Relaxed structures: amorphous Al56Si44 oxynitride with 29% N

A learned potential made each cell by melting and quenching, and DFT then relaxed it at 0 K.

A cell of the glass, with its volume free (Al23N17O43Si17), relaxed in r2SCAN+rVV10:
100
Lattice="10.5759 0 0 0 10.5759 0 0 0 10.5759" pbc="T T T"
O 10.354 2.474 0.008
N 7.927 0.128 0.073
O 3.329 5.048 0.093
O 9.815 8.488 0.065
O 3.062 2.342 0.287
Al 8.853 3.047 0.695
Si 2.978 6.552 0.695
O 5.432 3.64 0.791
Si 3.857 3.706 0.809
Al 6.54 4.976 0.774
O 8.418 4.805 0.858
O 4.338 7.364 0.933
O 4.405 0.199 1.108
O 1.28 0.396 1.066
Al 1.148 2.131 1.138
O 1.07 3.921 1.349
Si 8.175 0.346 1.762
Si 9.873 8.453 1.786
N 8.293 1.996 2.067
N 2.142 6.249 2.178
O 9.28 7.018 2.216
Si 8.458 5.612 2.32
O 0.874 8.51 2.275
O 3.338 3.846 2.407
N 6.771 5.776 2.445
N 9.414 9.937 2.384
Si 1.823 4.656 2.513
Al 0.712 10.553 2.646
Al 5.025 0.52 2.688
O 6.807 10.401 2.725
O 0.987 1.91 2.965
Si 1.701 7.469 3.242
N 5.411 2.166 3.284
O 9.129 4.558 3.329
Al 7.161 2.307 3.41
O 3.043 8.051 3.813
Al 4.345 3.439 3.88
Si 6.079 6.082 3.984
N 1.361 4.324 4.116
Al 6.464 9.514 4.234
O 1.373 10.228 4.213
O 4.845 5.061 4.304
N 5.792 7.778 4.283
N 4.63 10.166 4.331
Si 1.434 2.628 4.354
O 0.765 6.921 4.452
O 3.069 2.33 4.719
Si 4.271 8.507 4.694
Al 8.603 4.136 4.937
O 7.309 5.557 5.03
N 7.749 2.516 5.132
Si 0.715 5.473 5.207
O 0.536 2.073 5.54
Al 3.881 0.842 5.557
Al 0.873 0.351 5.67
O 7.192 10.252 5.745
N 9.778 5.179 5.97
Si 7.012 1.414 6.235
O 8.769 7.862 6.209
O 3.923 8.349 6.287
Al 8.213 6.223 6.391
O 10.099 10.117 6.398
N 5.311 1.506 6.497
O 1.649 5.456 6.56
O 2.436 0.263 6.678
Al 7.509 8.905 6.942
O 6.349 7.626 7.13
Al 10.066 8.527 7.274
Si 4.695 7.56 7.498
Al 2.884 4.762 7.74
Al 0.098 5.194 7.714
N 4.311 5.92 7.655
Al 9.438 0.517 7.81
N 7.867 1.54 7.751
O 3.497 3.105 7.776
O 7.634 5.285 7.751
Si 4.914 2.362 7.924
O 6.046 3.564 8.052
Si 1.752 0.103 8.245
Al 7.923 3.491 8.246
O 10.425 6.947 8.219
N 0.487 1.193 8.32
O 9.648 3.814 8.279
Al 5.909 5.317 8.267
O 1.027 9.141 8.293
N 8.657 9.379 8.346
O 1.396 4.351 8.71
O 4.704 8.345 8.911
Al 0.392 2.88 8.98
N 5.198 1.418 9.339
O 2.88 0.141 9.371
Al 0.629 7.909 9.521
Al 7.021 1.332 9.564
O 7.687 2.94 9.949
O 6.068 5.893 9.937
Si 8.285 9.185 9.995
Si 3.927 0.916 10.331
O 1.945 7.232 10.269
Al 5.534 7.609 10.265
O 7.169 8.17 10.499

A cell of the glass, with its volume free (Al21N17O42Si18), relaxed in r2SCAN+rVV10:
98
Lattice="10.2543 0 0 0 10.2543 0 0 0 10.2543" pbc="T T T"
O 2.889 4.092 0.152
N 10.126 4.658 0.282
Al 3.843 6.948 0.418
Si 9.788 2.951 0.536
N 5.665 7.558 0.477
Si 5.1 9.086 0.639
O 0.688 8.886 0.79
O 3.461 8.731 0.899
Al 7.139 6.727 1.019
Al 2.127 9.897 1.085
N 3.972 1.622 1.263
O 8.948 7.16 1.279
Si 3.464 3.234 1.367
N 7.012 1.863 1.672
N 4.975 3.793 1.907
Al 9.776 5.682 1.852
O 5.69 9.89 1.876
O 9.069 0.167 2.101
O 3.838 6.038 2.052
Al 9.523 8.744 2.1
Si 5.456 2.15 2.232
N 9.72 2.641 2.206
O 1.077 6.172 2.42
O 1.75 0.359 2.63
O 2.269 3.416 2.584
Si 8.332 1.511 2.736
N 6.646 5.969 2.709
Al 2.427 5.236 2.819
Si 5.183 5.224 2.755
Al 1.031 1.973 2.932
O 7.758 8.262 2.976
Al 6.468 9.424 3.363
N 9.16 5.721 3.638
O 0.251 8.374 3.578
Si 7.764 6.761 3.693
O 5.32 2.01 3.867
O 7.463 0.424 4.037
O 8.16 2.587 4.171
Al 0.575 6.682 4.211
O 4.616 4.977 4.253
Al 1.232 9.744 4.365
O 0.635 1.333 4.535
O 2.149 5.566 4.52
O 5.234 8.969 4.484
Al 8.736 4.185 4.576
O 2.582 8.534 4.838
O 3.36 0.625 5.159
O 7.685 7.299 5.212
Al 4.315 2.051 5.289
Si 3.902 9.357 5.27
Al 7.249 1.544 5.39
Si 3.475 5.1 5.407
O 10.129 3.798 5.723
O 7.407 4.537 5.654
N 3.275 3.473 5.933
O 0.449 9.445 5.977
Al 0.024 1.916 6.06
N 0.253 6.56 6.1
O 8.667 1.276 6.523
N 3.893 6.277 6.507
N 5.695 1.68 6.666
Si 7.461 7.889 6.663
O 6.871 9.387 6.732
Si 0.26 8.093 6.807
Si 0.108 5.027 6.908
O 4.194 9.147 6.957
Si 7.301 5.034 7.174
Si 2.342 3.166 7.337
N 1.267 1.857 7.406
Al 3.197 7.706 7.443
O 8.925 8.403 7.355
N 6.677 6.658 7.477
Si 5.086 6.041 7.707
N 5.757 4.438 7.803
N 8.872 4.832 7.831
Al 5.732 10.179 7.806
Al 8.609 10.226 7.781
Si 5.29 2.833 7.904
N 1.483 4.573 7.874
O 1.522 8.125 7.985
O 3.635 2.555 8.318
O 10.063 0.055 8.756
O 4.146 6.879 8.809
O 7.278 0.293 8.888
Si 0.995 1.115 8.904
O 9.885 6.793 9.109
O 5.675 2.212 9.374
Si 9.009 5.46 9.415
O 4.891 10.005 9.455
O 2.347 0.409 9.624
Al 3.979 1.304 9.727
Al 1.578 4.962 9.682
Al 0.893 7.784 9.71
O 8.598 2.575 9.786
Al 7.21 1.627 10.11
O 0.84 2.197 10.141
O 7.579 5.488 10.119
O 2.105 6.588 10.185

A cell of the glass, with its volume free (Al23N17O43Si17), relaxed in r2SCAN+rVV10:
100
Lattice="10.3958 0 0 0 10.3958 0 0 0 10.3958" pbc="T T T"
O 4.065 1.945 0
N 9.942 7.913 0.043
Al 2.65 0.811 0.149
Al 8.101 7.797 0.174
Al 4.25 3.679 0.358
O 2.316 3.771 0.44
Al 5.021 6.338 0.434
N 8.611 3.308 0.495
Al 0.73 6.546 0.496
Si 0.16 9.47 0.715
N 7.057 6.09 0.815
Si 7.272 4.261 0.932
O 3.686 7.544 1.03
N 9.399 0.228 1.169
O 5.987 0.219 1.445
Al 9.228 2.011 1.666
O 4.454 4.967 1.663
O 2.282 1.282 1.768
N 7.605 8.471 1.783
Al 1.333 3.91 1.934
N 1.399 9.151 1.932
Al 7.73 10.244 1.908
O 0.88 5.692 2.009
Si 2.844 8.243 2.243
Si 7.169 7.016 2.401
O 0.022 2.887 2.605
N 6.705 4.068 2.569
O 7.833 1.53 2.722
Si 2.114 0.127 2.893
Si 5.386 5.108 3.032
N 3.665 9.569 3.023
Al 5.204 0.258 3.07
N 5.68 6.796 3.234
O 8.358 6.332 3.317
O 2.687 7.121 3.391
O 5.326 1.931 3.496
Si 6.805 2.611 3.499
N 2.028 4.007 3.595
Al 1.501 5.884 3.711
Al 4.836 8.246 4.129
N 1.49 0.903 4.228
Al 0.744 2.703 4.294
N 6.106 9.61 4.324
O 4.675 4.579 4.365
Si 3.194 4.119 4.792
O 0.07 6.236 4.799
Si 8.829 6.358 4.828
O 7.487 2.953 4.877
O 10.09 9.426 5.158
O 9.738 1.658 5.274
Si 0.452 0.449 5.451
O 2.445 5.493 5.481
O 3.715 8.252 5.55
O 3.223 2.836 5.698
O 0.145 3.819 5.743
O 8.343 7.664 5.669
O 8.212 5.171 5.793
Al 8.829 3.098 5.929
Si 6.4 10.114 5.904
O 6.031 1.246 6.194
Si 9.174 8.867 6.348
Al 0.723 5.393 6.385
Al 4.459 1.965 6.583
Al 3.046 6.946 6.613
O 3.634 0.427 6.845
O 7.982 10.031 6.756
Si 4.052 9.306 6.87
O 0.952 0.421 6.963
N 5.712 9.017 7.037
O 1.398 6.864 7.116
O 4.363 5.984 7.214
Si 8.245 5.241 7.476
O 9.772 5.809 7.649
O 9.865 8.615 7.746
N 4.892 3.274 7.8
N 8.141 3.525 7.828
O 3.217 8.396 7.898
O 2.374 4.411 8.136
Si 4.05 4.673 8.092
O 7.201 6.265 8.111
Al 6.251 7.73 8.2
Al 0.47 0.835 8.528
Al 0.405 7.331 8.503
Si 7.715 10.388 8.523
Al 6.426 2.839 8.618
O 9.087 0.884 8.719
N 6.517 1.015 9.03
N 0.605 2.557 9.101
O 7.526 8.833 9.136
Al 9.188 2.793 9.24
Si 1.424 3.968 9.403
O 5.149 7.568 9.535
O 4.247 5.138 9.671
O 1.855 7.345 9.727
Al 3.437 8.217 9.668
O 0.431 5.175 9.835
O 1.154 10.306 9.908
O 3.808 9.932 10.093
Al 5.27 0.594 10.278
O 6.103 3.597 10.315

A cell of the glass, with its volume free (Al23N17O43Si17), relaxed in r2SCAN+rVV10:
100
Lattice="10.3769 0 0 0 10.3769 0 0 0 10.3769" pbc="T T T"
O 7.808 7.581 0.147
Si 6.003 0.877 0.224
Si 8.459 2.288 0.318
Al 4.003 7.512 0.354
O 2.542 1.356 0.505
O 9.474 0.921 0.619
N 5.182 2.584 0.634
O 6.203 5.425 0.975
N 0.066 8.395 1.042
Si 3.649 2.158 1.337
O 2.829 3.72 1.273
O 8.975 5.845 1.295
N 8.02 3.398 1.438
Al 6.28 3.714 1.64
O 6.67 0.555 1.654
Al 8.804 7.574 1.779
Al 10.074 9.99 1.78
N 4.229 7.058 2.129
Al 9.372 4.433 2.268
Si 5.74 6.255 2.302
O 0.17 3.024 2.532
O 8.541 9.294 2.451
O 0.778 5.423 2.601
O 4.054 1.333 2.656
Al 1.704 3.909 2.674
N 6.957 7.249 2.821
Si 7.474 0.06 2.941
O 0.665 0.233 3.143
O 5.998 4.684 3.209
O 8.431 1.236 3.401
Al 10.059 1.726 3.617
Al 3.41 7.753 3.64
O 8.658 4.75 3.826
O 9.707 7.284 3.844
O 2.703 3.209 3.863
Al 4.61 0.563 4.108
Si 0.656 6.187 4.069
Si 6.33 8.053 4.119
N 6.28 9.831 4.069
O 1.901 7.196 4.215
Si 7.226 4.497 4.441
N 3.33 9.604 4.584
Al 1.573 0.134 4.748
O 7.19 2.958 4.931
N 4.853 7.394 4.911
O 0.737 4.937 5.068
Si 3.586 3.242 5.223
O 4.261 4.737 5.197
N 0.333 1.706 5.296
N 4.776 1.965 5.336
O 7.437 7.888 5.348
Si 9.122 7.966 5.257
O 8.913 9.62 5.451
N 6.846 5.396 5.83
Si 5.204 5.862 5.836
Al 0.663 3.428 5.976
Si 4.04 8.721 5.997
Al 6.994 9.64 5.978
Si 6.31 2.181 6.078
O 0.951 9.774 6.252
Al 9.852 0.475 6.378
N 10.026 7.261 6.438
N 2.471 3.119 6.476
N 7.231 0.896 6.658
O 5.368 9.3 6.656
O 2.897 8.105 6.933
O 9.567 3.797 7.037
Al 1.162 8.171 6.984
Al 7.806 4.56 7.267
O 4.656 6.147 7.317
O 6.362 3.238 7.387
Si 2.741 2.329 7.918
O 7.826 8.216 8.026
O 9.462 0.614 8.117
Al 9.266 7.132 8.092
O 3.355 0.857 8.15
Al 7.715 0.728 8.368
O 1.255 2.37 8.564
Al 10.129 4.253 8.723
N 8.665 5.485 8.72
O 0.515 7.841 8.71
O 3.747 3.368 8.865
Si 5.03 6.152 8.862
Al 5.623 3.21 9.114
O 6.128 4.95 9.07
Al 0.181 1.276 9.405
O 1.167 4.933 9.408
Si 6.925 8.366 9.391
N 5.411 7.652 9.503
O 1.162 10.176 9.547
N 7.101 1.946 9.625
O 7.008 9.974 9.602
Al 3.038 0.08 9.738
O 9.599 2.877 9.699
Al 2.693 4.435 9.941
O 3.718 5.89 9.859
Si 1.005 8.612 10.092
O 2.684 8.57 10.267
Al 7.774 5.721 10.357
O 4.692 10.37 10.354
